Relaxed surfaces of HoAsO4 (I41/a)

Miller indices refer to the conventional cell with roughly a = 5.0 Å, c = 11.1 Å. A slab's termination, or an adsorbate's site, needn't be the most stable one. Unless it was free, the lattice is the bulk crystal's, which may come from another functional.

A (001) slab (4 As, 4 Ho and 16 O atoms), relaxed in r2SCAN+rVV10:
24
Lattice="4.9583 0 0 0 4.9583 0 0 0 25.4148" pbc="T T F"
O 4.076 0.068 7.652
O 0.883 2.411 7.652
As 0 1.24 8.477
Ho 2.479 3.719 8.618
O 1.221 0.441 9.398
O 3.737 2.038 9.398
O 1.261 2.972 10.463
O 3.698 4.465 10.463
Ho 2.479 1.24 11.313
As 0 3.719 11.324
O 0.738 0.013 12.197
O 4.22 2.466 12.197
O 3.217 0.013 13.217
O 1.741 2.466 13.217
Ho 0 1.24 14.102
As 2.479 3.719 14.091
O 3.74 2.972 14.952
O 1.219 4.465 14.952
O 3.7 0.441 16.017
O 1.258 2.038 16.017
Ho 0 3.719 16.796
As 2.479 1.24 16.938
O 1.596 0.068 17.762
O 3.362 2.411 17.762
